Relaxed structures: P21212 As2SO6(001) on Fm-3m GeTe(100)

2 cells of As2SO6(001) on 6 of GeTe(100), with [100] along [01-3]; the film is strained by +4.6% and −4.3% in the plane and +0.5% along its normal. The learned potential PET-MAD placed the film on the substrate, for up to three pairs of terminations. DFT then relaxed up to 6 Å on each side of the interface, with the rest of the substrate held and the rest of the film rigid, and the same atoms of each slab alone.

The strained slab of P21212 As2SO6(001) alone (32 As, 96 O and 16 S atoms), relaxed in r2SCAN+rVV10:
144
Lattice="4.2036 8.4071 0 -8.4071 8.4071 0 0 0 32" pbc="T T F"
O -4.321 5.778 7.166
O -5.936 7.595 7.156
O -2.222 9.985 7.161
O -3.834 11.801 7.158
S -5.138 6.68 7.938
S -3.036 10.885 7.938
As -2.491 4.423 8.033
As -0.393 8.629 8.033
As -7.791 8.911 8.009
As -5.692 13.116 8.008
O -1.596 7.355 8.329
O -6.606 10.197 8.309
O 0.511 11.558 8.327
O -4.505 14.398 8.308
O -0.9 1.277 8.901
O -0.98 3.655 8.939
O 1.204 5.486 8.903
O -4.277 7.507 8.895
O 1.12 7.863 8.94
O -3.911 10.038 8.864
O -2.178 11.716 8.896
O -1.804 14.238 8.866
O -2.816 5.35 9.526
O -7.474 7.99 9.507
O -0.716 9.555 9.526
O -5.371 12.195 9.505
As -5.557 10.463 9.747
As -3.454 14.665 9.745
As -2.63 7.081 9.776
As -0.527 11.287 9.773
S -0.943 2.451 9.879
S 1.16 6.66 9.879
O -2.158 2.346 10.652
O 0.275 2.534 10.655
O -0.058 6.557 10.651
O 2.377 6.742 10.654
O -4.403 5.699 11.886
O -5.901 7.604 11.889
O -2.301 9.901 11.888
O -3.8 11.808 11.89
S -5.15 6.652 12.685
As -7.867 8.899 12.747
S -3.049 10.856 12.685
As -5.765 13.102 12.747
As -2.428 4.404 12.752
As -0.326 8.608 12.752
O -6.683 10.188 13.049
O -4.581 14.392 13.049
O -1.514 7.324 13.056
O 0.587 11.527 13.056
O -4.204 7.445 13.578
O -3.987 10.067 13.591
O -2.102 11.648 13.578
O -1.885 14.271 13.591
O -0.967 1.248 13.673
O -0.913 3.651 13.676
O 1.135 5.451 13.673
O 1.188 7.855 13.676
O -2.773 5.327 14.264
O -7.528 7.975 14.26
O -0.671 9.531 14.264
O -5.426 12.179 14.26
As -2.558 7.048 14.505
As -5.643 10.458 14.503
As -0.456 11.252 14.505
As -3.542 14.662 14.503
S -0.946 2.449 14.605
S 1.156 6.653 14.605
O -2.161 2.412 15.387
O 0.275 2.479 15.378
O -0.059 6.616 15.387
O 2.376 6.682 15.378
O -4.425 5.681 16.592
O -5.87 7.621 16.584
O -2.323 9.885 16.592
O -3.769 11.824 16.584
As -2.428 4.404 17.442
S -5.15 6.652 17.374
As -0.326 8.608 17.442
As -7.867 8.899 17.437
S -3.049 10.856 17.374
As -5.765 13.102 17.437
O -1.514 7.324 17.745
O -6.683 10.188 17.738
O 0.587 11.527 17.745
O -4.581 14.392 17.738
O -4.204 7.445 18.267
O -3.987 10.067 18.28
O -2.102 11.648 18.267
O -1.885 14.271 18.28
O -0.967 1.248 18.362
O -0.913 3.651 18.366
O 1.135 5.451 18.362
O 1.188 7.855 18.366
O -7.528 7.975 18.95
O -5.426 12.179 18.95
O -2.773 5.327 18.953
O -0.671 9.531 18.953
As -2.558 7.048 19.195
As -5.643 10.458 19.193
As -0.456 11.252 19.195
As -3.542 14.662 19.193
S -0.946 2.449 19.295
S 1.156 6.653 19.295
O -2.164 2.407 20.075
O 0.267 2.481 20.085
O -0.062 6.61 20.075
O 2.369 6.684 20.085
O -4.398 5.682 21.348
O -5.992 7.502 21.329
O -2.297 9.886 21.348
O -3.89 11.706 21.329
S -5.157 6.635 22.133
S -3.055 10.838 22.133
As -2.383 4.431 22.244
As -0.281 8.634 22.244
As -7.891 8.908 22.24
As -5.789 13.111 22.24
O -1.487 7.339 22.522
O -6.619 10.145 22.5
O 0.615 11.543 22.522
O -4.517 14.349 22.5
O -4.223 7.527 22.944
O -2.121 11.731 22.944
O -0.914 1.315 23.143
O -0.913 3.697 23.143
O 1.187 5.518 23.143
O 1.189 7.901 23.143
O -3.884 10.071 23.152
O -1.782 14.274 23.152
O -2.812 5.386 23.727
O -7.513 7.968 23.745
O -0.71 9.59 23.727
O -5.411 12.171 23.745
As -2.578 7.109 23.911
As -0.476 11.313 23.911
As -5.65 10.448 23.96
As -3.548 14.652 23.96
S -0.897 2.506 24.119
S 1.204 6.71 24.119
O 0.345 2.549 24.838
O 2.447 6.753 24.838
O -2.111 2.44 24.877
O -0.009 6.644 24.877
